Relaxed structures from a DFT study of C on S's site in free-standing monolayer WS2 (2H) under 2% biaxial tension

They can include metastable forms and reference structures, such as a clean host or a free molecule. Learned potentials proposed many of the starting structures, and made any amorphous part.

A slab (CS71W36, charge -2, net moment 2 μB), relaxed in r2SCAN+rVV10:
108
Lattice="19.4003 0 0 -9.7001 16.8011 0 0 0 19" pbc="T T F"
S 0.001 1.866 7.858
S 3.245 1.861 8.018
S 16.157 1.862 8.019
S -1.616 4.678 8.02
S 1.617 4.678 8.019
S 0 7.477 8.044
S 9.701 13.066 8.05
S -8.075 15.862 8.021
S -4.84 15.861 8.043
S 4.841 15.861 8.043
S 8.075 15.862 8.021
S 6.47 1.865 8.054
S 9.7 1.866 8.064
S 12.932 1.864 8.054
S 4.851 4.666 8.051
S 8.085 4.666 8.064
S 11.316 4.666 8.064
S 14.55 4.666 8.051
S -3.233 7.471 8.054
S 3.234 7.47 8.054
S 6.466 7.468 8.065
S 9.7 7.466 8.069
S 12.935 7.467 8.065
S -4.849 10.266 8.064
S -1.616 10.27 8.061
S 1.617 10.27 8.061
S 4.85 10.266 8.064
S 8.083 10.267 8.065
S 11.318 10.268 8.065
S -6.463 13.065 8.054
S -3.231 13.066 8.062
S 0 13.066 8.064
S 3.232 13.065 8.062
S 6.463 13.066 8.054
S -1.613 15.866 8.061
S 1.614 15.866 8.061
W 0 0.074 9.521
W -1.554 2.764 9.519
W 1.556 2.764 9.519
W 3.233 0.002 9.564
W 9.701 -0.001 9.601
W 16.169 0.002 9.565
W 4.84 2.794 9.578
W 8.08 2.798 9.601
W 11.321 2.797 9.601
W 14.562 2.795 9.578
W -3.224 5.594 9.579
W 0.001 5.597 9.565
W 3.224 5.594 9.578
W 6.463 5.596 9.598
W 9.701 5.598 9.605
W 12.939 5.596 9.598
W -4.845 8.398 9.601
W -1.615 8.397 9.593
W 1.616 8.397 9.593
W 4.846 8.397 9.601
W 8.082 8.401 9.605
W 11.319 8.401 9.605
W -6.465 11.205 9.601
W -3.232 11.2 9.602
W 0.001 11.2 9.601
W 3.233 11.2 9.602
W 6.466 11.205 9.601
W 9.7 11.207 9.598
W -8.084 14.01 9.578
W -4.851 14.004 9.593
W -1.616 14.001 9.601
W 1.617 14.001 9.601
W 4.852 14.004 9.593
W 8.085 14.011 9.578
W -3.236 16.799 9.593
W 3.238 16.799 9.593
C 0.001 1.867 10.522
S 3.178 1.869 11.095
S 6.449 1.865 11.131
S 9.7 1.865 11.139
S 12.952 1.865 11.131
S 16.224 1.869 11.095
S -1.589 4.617 11.095
S 1.59 4.617 11.095
S 4.832 4.655 11.122
S 8.079 4.664 11.14
S 11.323 4.664 11.14
S 14.569 4.655 11.123
S 0 7.449 11.123
S -3.223 7.452 11.132
S 3.225 7.452 11.132
S 6.461 7.463 11.139
S 9.7 7.466 11.142
S 12.94 7.463 11.139
S -4.849 10.266 11.14
S -1.615 10.262 11.138
S 1.616 10.262 11.138
S 4.849 10.266 11.14
S 8.085 10.274 11.139
S 11.317 10.274 11.139
S -6.473 13.083 11.131
S -3.237 13.071 11.137
S 0 13.066 11.14
S 3.239 13.071 11.137
S 6.474 13.083 11.131
S 9.7 13.087 11.123
S -8.113 15.915 11.094
S -4.865 15.876 11.123
S -1.621 15.87 11.137
S 1.622 15.87 11.137
S 4.866 15.875 11.124
S 8.114 15.915 11.094

A slab (CS71W36, charge -2), relaxed in HSE06:
108
Lattice="19.3326 0 0 -9.6663 16.7425 0 0 0 19" pbc="T T F"
S -0.001 1.861 7.844
S 3.217 1.867 8.056
S 6.445 1.857 8.073
S 9.667 1.857 8.082
S 12.889 1.857 8.074
S 16.115 1.865 8.055
S -1.613 4.644 8.055
S 1.614 4.643 8.056
S 8.058 4.648 8.082
S 11.276 4.647 8.082
S 4.842 4.655 8.068
S 14.493 4.654 8.07
S -3.219 7.442 8.074
S 0.001 7.437 8.07
S 3.22 7.443 8.073
S 6.443 7.444 8.082
S 9.667 7.441 8.084
S 12.891 7.443 8.082
S -4.83 10.233 8.082
S -1.609 10.231 8.083
S 1.61 10.231 8.083
S 4.831 10.233 8.082
S 8.052 10.231 8.082
S 11.281 10.23 8.082
S -6.441 13.023 8.073
S -3.221 13.023 8.082
S 0.001 13.022 8.084
S 3.222 13.023 8.083
S 6.442 13.023 8.074
S 9.666 13.012 8.069
S -8.064 15.814 8.056
S -4.837 15.815 8.07
S -1.612 15.811 8.082
S 1.613 15.811 8.083
S 4.837 15.814 8.071
S 8.064 15.813 8.057
W 3.21 0.007 9.593
W 6.437 0 9.613
W 12.896 0 9.614
W 16.122 0.006 9.594
W 0 0.126 9.561
W -1.505 2.729 9.559
W 1.502 2.728 9.561
W 4.836 2.8 9.6
W 8.053 2.784 9.616
W 11.281 2.785 9.617
W 14.499 2.799 9.601
W 0 5.567 9.593
W 3.232 5.578 9.6
W 6.445 5.58 9.613
W 9.667 5.578 9.619
W 12.89 5.58 9.614
W 16.103 5.577 9.601
W -4.826 8.371 9.617
W -1.607 8.365 9.613
W 1.608 8.365 9.613
W 4.827 8.371 9.617
W 8.054 8.372 9.619
W 11.28 8.371 9.619
W -6.44 11.167 9.616
W -3.221 11.162 9.618
W 0 11.161 9.619
W 3.221 11.162 9.619
W 6.441 11.167 9.617
W 9.667 11.161 9.614
W 8.063 13.945 9.601
W 11.27 13.945 9.6
W -4.837 13.958 9.613
W -1.611 13.952 9.619
W 1.612 13.952 9.62
W 4.837 13.958 9.614
W 0 16.741 9.619
C -0.001 1.861 10.605
S 3.168 1.877 11.119
S 6.429 1.86 11.149
S 16.166 1.876 11.12
S -1.597 4.595 11.12
S 1.599 4.595 11.119
S 4.828 4.647 11.141
S 14.507 4.646 11.142
S -3.214 7.427 11.15
S 0 7.416 11.144
S 3.215 7.427 11.15
S -6.452 13.035 11.149
S 9.667 13.029 11.141
S -4.855 15.825 11.143
S 4.855 15.824 11.144
S -8.097 15.85 11.119
S 8.098 15.85 11.12
S 9.667 1.858 11.154
S 12.904 1.86 11.15
S 8.053 4.647 11.152
S 11.281 4.647 11.152
S 6.441 7.44 11.152
S 9.667 7.441 11.154
S 12.893 7.44 11.152
S -4.831 10.232 11.154
S -1.61 10.225 11.153
S 1.61 10.225 11.153
S 4.832 10.232 11.154
S 8.054 10.235 11.152
S 11.279 10.235 11.152
S -3.227 13.026 11.152
S 0 13.022 11.156
S 3.227 13.026 11.153
S 6.453 13.034 11.15
S -1.617 15.814 11.152
S 1.617 15.814 11.153

A slab (CS71W36), relaxed in HSE06:
108
Lattice="19.3326 0 0 -9.6663 16.7425 0 0 0 19" pbc="T T F"
S 0 1.86 7.882
S 3.254 1.85 7.993
S 16.079 1.85 7.992
S 6.457 1.858 8.031
S 9.666 1.861 8.041
S 12.876 1.858 8.03
S -1.618 4.683 7.992
S 1.618 4.683 7.992
S 4.836 4.652 8.029
S 8.057 4.652 8.042
S 11.276 4.652 8.041
S 14.497 4.652 8.029
S 6.446 7.442 8.041
S 9.666 7.441 8.045
S 12.887 7.442 8.041
S -3.226 7.453 8.03
S 0 7.465 8.019
S 3.226 7.453 8.03
S -4.834 10.231 8.041
S -1.612 10.239 8.035
S 1.612 10.239 8.035
S 4.834 10.231 8.04
S 8.056 10.229 8.041
S 11.277 10.229 8.042
S -6.435 13.012 8.031
S -3.216 13.018 8.036
S 0 13.022 8.038
S 3.216 13.018 8.035
S 6.436 13.012 8.03
S 9.666 13.018 8.029
S -8.03 15.79 7.993
S -4.813 15.8 8.019
S -1.604 15.809 8.036
S 1.604 15.809 8.035
S 4.813 15.8 8.019
S 8.031 15.79 7.992
W 0 0.012 9.489
W -1.601 2.784 9.489
W 1.601 2.784 9.489
W 0 5.591 9.538
W -6.435 16.737 9.538
W 6.435 16.737 9.538
W 9.666 -0.001 9.576
W 4.832 2.78 9.553
W 8.055 2.79 9.577
W 11.278 2.79 9.576
W 14.501 2.78 9.553
W -3.213 5.585 9.553
W 3.213 5.585 9.553
W 6.441 5.579 9.574
W 9.666 5.58 9.581
W 12.891 5.579 9.574
W -4.832 8.371 9.576
W -1.611 8.376 9.567
W 1.611 8.376 9.567
W 4.833 8.371 9.576
W 8.055 8.371 9.581
W 11.278 8.371 9.581
W -6.444 11.162 9.577
W -3.221 11.162 9.576
W 0 11.163 9.575
W 3.222 11.162 9.576
W 6.444 11.162 9.576
W 9.666 11.165 9.574
W -4.829 13.949 9.567
W 4.829 13.949 9.567
W -8.047 13.958 9.553
W -1.61 13.951 9.575
W 1.61 13.951 9.575
W 8.047 13.958 9.553
W -3.218 16.74 9.567
W 3.218 16.74 9.567
C 0 1.86 10.334
S 3.185 1.853 11.065
S 6.435 1.857 11.105
S 9.666 1.859 11.114
S 12.898 1.857 11.104
S 16.148 1.853 11.064
S -1.587 4.622 11.064
S 1.587 4.622 11.064
S 4.817 4.641 11.096
S 8.051 4.649 11.115
S 11.282 4.649 11.115
S 14.516 4.641 11.096
S -3.214 7.435 11.104
S 0 7.436 11.095
S 3.215 7.435 11.104
S 6.441 7.438 11.115
S 9.666 7.441 11.118
S 12.892 7.438 11.115
S -4.832 10.232 11.114
S -1.61 10.23 11.112
S 1.61 10.23 11.111
S 4.833 10.232 11.114
S 8.056 10.236 11.115
S 11.276 10.236 11.115
S -6.446 13.031 11.105
S -3.223 13.023 11.112
S 0 13.022 11.113
S 3.223 13.023 11.111
S 6.446 13.031 11.104
S 9.666 13.041 11.096
S -8.068 15.848 11.065
S -4.838 15.815 11.095
S -1.612 15.812 11.112
S 1.613 15.812 11.112
S 4.838 15.815 11.095
S 8.068 15.848 11.064

A slab (CS71W36, charge -1, net moment 1 μB), relaxed in HSE06:
108
Lattice="19.3326 0 0 -9.6663 16.7425 0 0 0 19" pbc="T T F"
S 0 1.86 7.867
S 3.233 1.855 8.016
S 6.448 1.858 8.049
S 12.885 1.858 8.049
S 16.1 1.855 8.016
S -1.612 4.663 8.016
S 1.612 4.663 8.016
S 4.835 4.652 8.045
S 14.498 4.652 8.045
S -3.222 7.445 8.049
S 3.223 7.445 8.049
S 0 7.452 8.039
S -6.441 13.02 8.049
S 6.441 13.02 8.049
S 9.666 13.02 8.045
S -8.045 15.805 8.016
S -4.823 15.807 8.039
S 4.824 15.807 8.039
S 8.045 15.805 8.016
S 9.667 1.86 8.059
S 8.056 4.65 8.059
S 11.277 4.65 8.059
S 6.444 7.442 8.059
S 9.666 7.441 8.062
S 12.889 7.442 8.059
S -4.833 10.232 8.059
S -1.611 10.235 8.056
S 1.611 10.235 8.056
S 4.833 10.232 8.059
S 8.054 10.231 8.059
S 11.279 10.231 8.059
S -3.219 13.02 8.056
S 0 13.022 8.058
S 3.219 13.02 8.056
S -1.608 15.811 8.056
S 1.608 15.811 8.056
W 0 0.066 9.515
W -1.553 2.757 9.515
W 1.554 2.757 9.515
W 3.221 0.001 9.559
W 6.442 -0.001 9.586
W 9.666 -0.001 9.594
W 12.891 -0.001 9.586
W 16.112 0.001 9.559
W 4.825 2.787 9.572
W 8.052 2.788 9.594
W 11.281 2.788 9.594
W 14.508 2.787 9.572
W -3.215 5.575 9.572
W 0 5.579 9.559
W 3.216 5.575 9.572
W 6.44 5.578 9.591
W 9.666 5.579 9.597
W 12.893 5.578 9.591
W -4.829 8.37 9.594
W -1.609 8.37 9.586
W 1.609 8.37 9.586
W 4.829 8.37 9.594
W 8.054 8.372 9.597
W 11.279 8.372 9.597
W -6.443 11.166 9.594
W -3.221 11.162 9.594
W 0 11.162 9.594
W 3.222 11.162 9.594
W 6.444 11.166 9.594
W 9.666 11.166 9.591
W -8.057 13.96 9.572
W -4.833 13.955 9.586
W -1.611 13.952 9.594
W 1.611 13.952 9.594
W 4.834 13.954 9.586
W 8.057 13.96 9.572
C 0 1.86 10.518
S 3.168 1.862 11.087
S 6.428 1.859 11.122
S 9.667 1.86 11.131
S 12.905 1.859 11.122
S 16.165 1.862 11.087
S -1.586 4.603 11.087
S 1.586 4.603 11.087
S 4.817 4.641 11.115
S 8.05 4.648 11.13
S 11.283 4.648 11.13
S 14.516 4.641 11.115
S -3.213 7.427 11.122
S 0 7.425 11.115
S 3.213 7.427 11.122
S 6.439 7.438 11.13
S 9.666 7.441 11.133
S 12.894 7.438 11.13
S -4.832 10.232 11.131
S -1.61 10.227 11.129
S 1.61 10.227 11.129
S 4.833 10.232 11.131
S 8.056 10.237 11.13
S 11.277 10.237 11.13
S -6.452 13.037 11.122
S -3.226 13.025 11.129
S 0 13.022 11.131
S 3.226 13.025 11.129
S 6.452 13.037 11.122
S 9.666 13.041 11.115
S -4.847 15.82 11.115
S -1.615 15.814 11.129
S 1.616 15.814 11.129
S 4.847 15.82 11.115
S -8.084 15.858 11.087
S 8.084 15.858 11.087

A slab (CS71W36), relaxed in rev-vdW-DF2:
108
Lattice="19.4202 0 0 -9.7101 16.8184 0 0 0 19" pbc="T T F"
S 0 1.869 7.856
S 3.261 1.857 7.995
S 6.484 1.866 8.027
S 9.71 1.869 8.035
S 12.937 1.866 8.027
S 16.159 1.858 7.995
S -1.621 4.698 7.996
S 1.621 4.698 7.996
S 4.855 4.671 8.026
S 8.092 4.672 8.036
S 11.328 4.672 8.036
S 14.565 4.672 8.026
S -3.239 7.485 8.028
S 0 7.497 8.016
S 3.239 7.485 8.027
S 6.474 7.475 8.036
S 9.71 7.475 8.039
S 12.946 7.475 8.036
S -4.856 10.278 8.035
S -1.619 10.284 8.031
S 1.619 10.284 8.031
S 4.855 10.278 8.035
S 8.092 10.277 8.036
S 11.328 10.277 8.036
S -6.466 13.073 8.027
S -3.231 13.077 8.031
S 0 13.081 8.033
S 3.231 13.077 8.031
S 6.466 13.074 8.027
S 9.71 13.081 8.025
S -8.07 15.869 7.995
S -4.836 15.873 8.016
S -1.612 15.881 8.031
S 1.612 15.881 8.031
S 4.836 15.873 8.016
S 8.07 15.869 7.995
W 0 0.03 9.509
W -1.592 2.788 9.509
W 1.592 2.788 9.509
W 9.71 -0.001 9.588
W 4.852 2.792 9.566
W 8.091 2.802 9.588
W 11.329 2.802 9.588
W 14.569 2.793 9.567
W -3.226 5.608 9.567
W 0 5.618 9.555
W 3.226 5.608 9.566
W 6.469 5.604 9.586
W 9.71 5.605 9.591
W 12.951 5.604 9.586
W -4.854 8.409 9.588
W -1.618 8.414 9.58
W 1.618 8.414 9.58
W 4.854 8.409 9.588
W 8.091 8.41 9.591
W 11.329 8.41 9.591
W -6.473 11.213 9.588
W -3.236 11.213 9.588
W 0 11.214 9.587
W 3.236 11.213 9.587
W 6.473 11.213 9.588
W 9.71 11.217 9.585
W -8.084 14.024 9.566
W -4.85 14.013 9.58
W -1.617 14.015 9.587
W 1.617 14.015 9.587
W 4.85 14.013 9.58
W 8.084 14.023 9.566
W -6.463 16.812 9.555
W -3.233 16.815 9.58
W 3.233 16.815 9.58
W 6.463 16.812 9.555
C 0 1.869 10.393
S 3.198 1.861 11.096
S 6.465 1.865 11.133
S 9.71 1.868 11.142
S 12.956 1.865 11.133
S 16.222 1.861 11.096
S -1.593 4.642 11.096
S 1.593 4.642 11.096
S 4.838 4.662 11.125
S 8.087 4.67 11.142
S 11.333 4.67 11.142
S 14.582 4.662 11.126
S -3.229 7.469 11.133
S 0 7.472 11.127
S 3.229 7.469 11.133
S 6.47 7.471 11.142
S 9.71 7.475 11.144
S 12.95 7.472 11.142
S -4.855 10.278 11.142
S -1.617 10.278 11.14
S 1.617 10.277 11.14
S 4.855 10.278 11.142
S 8.093 10.283 11.142
S 11.327 10.283 11.142
S -6.475 13.091 11.133
S -3.237 13.082 11.14
S 0 13.081 11.141
S 3.237 13.082 11.14
S 6.475 13.091 11.133
S 9.71 13.1 11.125
S -8.105 15.921 11.096
S -4.857 15.885 11.127
S -1.619 15.884 11.14
S 1.619 15.884 11.14
S 4.857 15.885 11.127
S 8.105 15.921 11.096

A slab (CS71W36, charge -1, net moment 1 μB), relaxed in rev-vdW-DF2:
108
Lattice="19.4202 0 0 -9.7101 16.8184 0 0 0 19" pbc="T T F"
S 0 1.869 7.845
S 3.246 1.863 8.011
S 6.477 1.866 8.04
S 9.71 1.868 8.049
S 12.943 1.866 8.04
S 16.174 1.864 8.011
S -1.618 4.683 8.011
S 1.618 4.683 8.011
S 4.856 4.672 8.037
S 8.092 4.67 8.049
S 11.328 4.67 8.049
S 14.565 4.672 8.037
S -3.236 7.48 8.04
S 0 7.486 8.03
S 3.236 7.48 8.04
S 6.472 7.476 8.049
S 12.948 7.476 8.049
S -4.854 10.278 8.048
S -1.618 10.282 8.046
S 1.618 10.282 8.046
S 4.854 10.278 8.048
S 8.09 10.278 8.049
S 11.33 10.278 8.049
S -6.469 13.079 8.039
S -3.233 13.079 8.046
S 0 13.081 8.047
S 3.233 13.079 8.045
S 6.469 13.079 8.039
S 9.71 13.081 8.036
S -8.083 15.879 8.011
S -4.845 15.878 8.03
S -1.615 15.882 8.046
S 1.615 15.882 8.046
S 4.845 15.878 8.03
S 8.082 15.879 8.011
S 9.71 7.475 8.052
W 0 0.074 9.528
W -1.554 2.766 9.528
W 1.554 2.766 9.528
W 3.237 -0.001 9.569
W 9.71 -0.001 9.601
W 16.183 0 9.568
W 4.849 2.799 9.58
W 8.089 2.799 9.6
W 11.332 2.799 9.6
W 14.572 2.799 9.58
W -3.23 5.603 9.58
W 0 5.607 9.569
W 3.23 5.602 9.58
W 6.469 5.603 9.597
W 9.71 5.604 9.603
W 12.951 5.604 9.598
W -4.85 8.408 9.6
W -1.616 8.409 9.593
W 1.616 8.409 9.593
W 4.85 8.408 9.6
W 8.09 8.41 9.603
W 11.33 8.41 9.603
W -6.472 11.217 9.6
W -3.236 11.213 9.601
W 0 11.213 9.6
W 3.235 11.213 9.601
W 6.472 11.217 9.6
W 9.71 11.218 9.597
W -8.091 14.023 9.58
W -4.854 14.018 9.593
W -1.618 14.015 9.6
W 1.618 14.015 9.6
W 4.854 14.018 9.593
W 8.091 14.023 9.579
W -3.238 16.816 9.593
W 3.238 16.816 9.593
C 0 1.869 10.529
S 3.185 1.87 11.112
S 6.458 1.866 11.146
S 12.962 1.866 11.146
S 16.235 1.87 11.112
S -1.594 4.626 11.112
S 1.594 4.626 11.112
S 4.839 4.662 11.138
S 14.582 4.662 11.138
S -3.227 7.463 11.146
S 0 7.461 11.14
S 3.227 7.463 11.146
S -6.479 13.095 11.146
S 6.479 13.095 11.146
S 9.71 13.1 11.138
S -8.119 15.928 11.112
S -4.867 15.891 11.14
S 4.867 15.891 11.14
S 8.119 15.928 11.111
S 9.71 1.867 11.154
S 8.086 4.669 11.153
S 11.334 4.669 11.153
S 6.468 7.472 11.153
S 9.71 7.475 11.155
S 12.952 7.472 11.153
S -4.854 10.279 11.153
S -1.617 10.275 11.152
S 1.617 10.274 11.152
S 4.854 10.279 11.153
S 8.092 10.284 11.153
S 11.328 10.284 11.153
S -3.239 13.084 11.152
S 0 13.081 11.154
S 3.239 13.084 11.152
S -1.622 15.885 11.152
S 1.622 15.885 11.152

A slab (CS71W36, charge -2), relaxed in rev-vdW-DF2:
108
Lattice="19.4202 0 0 -9.7101 16.8184 0 0 0 19" pbc="T T F"
S 0 1.871 7.827
S 3.233 1.874 8.037
S 16.188 1.874 8.038
S -1.621 4.666 8.038
S 1.621 4.667 8.037
S -8.1 15.885 8.039
S 8.1 15.885 8.039
S 6.475 1.863 8.056
S 9.71 1.864 8.066
S 12.946 1.863 8.056
S 4.86 4.674 8.052
S 8.093 4.668 8.065
S 11.328 4.668 8.066
S 14.56 4.674 8.053
S -3.233 7.478 8.056
S 0 7.473 8.052
S 3.233 7.479 8.056
S 6.471 7.477 8.065
S 9.71 7.474 8.068
S 12.949 7.477 8.065
S -4.851 10.28 8.066
S -1.616 10.279 8.066
S 1.616 10.279 8.066
S 4.851 10.28 8.066
S 8.088 10.278 8.066
S 11.332 10.278 8.065
S -6.469 13.082 8.056
S -3.235 13.082 8.066
S 0 13.081 8.068
S 3.235 13.082 8.066
S 6.469 13.083 8.056
S 9.71 13.074 8.053
S -4.858 15.885 8.053
S -1.619 15.882 8.066
S 1.619 15.882 8.066
S 4.858 15.886 8.053
W 3.225 0.006 9.592
W 6.467 -0.001 9.613
W 12.953 -0.002 9.613
W 16.195 0.006 9.592
W 0 0.125 9.563
W -1.513 2.743 9.561
W 1.514 2.744 9.559
W 4.856 2.807 9.6
W 8.088 2.796 9.616
W 11.332 2.796 9.617
W 14.564 2.808 9.6
W 0 5.595 9.592
W 3.241 5.605 9.599
W 6.471 5.605 9.613
W 9.71 5.603 9.619
W 12.949 5.605 9.613
W 16.179 5.605 9.6
W -4.847 8.409 9.616
W -1.614 8.405 9.613
W 1.614 8.405 9.613
W 4.847 8.409 9.616
W 8.089 8.41 9.619
W 11.331 8.41 9.619
W -6.469 11.219 9.616
W -3.235 11.214 9.619
W 0 11.212 9.62
W 3.234 11.214 9.619
W 6.469 11.219 9.616
W 9.71 11.214 9.613
W -4.857 14.021 9.613
W -1.618 14.015 9.62
W 1.618 14.015 9.62
W 4.858 14.021 9.613
W 8.096 14.01 9.6
W 11.325 14.01 9.6
W 0 16.816 9.619
C 0 1.87 10.613
S 3.182 1.884 11.134
S 16.238 1.884 11.135
S -1.604 4.618 11.134
S 1.604 4.618 11.134
S -8.133 15.922 11.134
S 8.133 15.922 11.135
S 6.458 1.867 11.166
S 9.71 1.866 11.17
S 12.962 1.867 11.167
S 4.845 4.666 11.156
S 8.088 4.668 11.168
S 11.332 4.668 11.168
S 14.575 4.666 11.156
S -3.228 7.463 11.167
S 0 7.451 11.16
S 3.228 7.463 11.166
S 6.468 7.473 11.168
S 9.71 7.474 11.17
S 12.952 7.473 11.168
S -4.853 10.279 11.17
S -1.617 10.272 11.17
S 1.617 10.272 11.17
S 4.853 10.279 11.17
S 8.09 10.283 11.168
S 11.33 10.283 11.168
S -6.48 13.094 11.167
S -3.241 13.085 11.17
S 0 13.081 11.173
S 3.241 13.085 11.17
S 6.48 13.095 11.167
S 9.71 13.091 11.156
S -4.876 15.896 11.16
S -1.624 15.885 11.17
S 1.624 15.885 11.17
S 4.876 15.896 11.16
